Relaxed crystal structures

Ba3CaO4 (Amm2), relaxed in r2SCAN:
{"group": "Amm2", "cell": {"a": 5.317, "b": 7.775, "c": 7.768}, "sites": [["Ba", "2a", 0, 0, 0], ["Ba", "4e", 0.5, 0.2499, 0.246], ["Ca", "2a", 0, 0, 0.4725], ["O", "2b", 0.5, 0, 0.5049], ["O", "2b", 0.5, 0, 0.9955], ["O", "4d", 0, 0.2205, 0.2879]]}

Ca12Be17O29 (F-43m), relaxed in r2SCAN:
{"group": "F-43m", "cell": {"a": 13.969}, "sites": [["Ca", "24f", 0.2065, 0, 0], ["Ca", "24g", 0.504, 0.25, 0.25], ["Be", "4a", 0, 0, 0], ["Be", "16e", 0.1744, 0.1744, 0.1744], ["Be", "16e", 0.3435, 0.3435, 0.3435], ["Be", "16e", 0.6585, 0.6585, 0.6585], ["Be", "16e", 0.8623, 0.8623, 0.8623], ["O", "4c", 0.25, 0.25, 0.25], ["O", "16e", 0.9309, 0.9309, 0.9309], ["O", "48h", 0.1135, 0.1135, 0.2508], ["O", "48h", 0.1142, 0.1142, 0.7493]]}
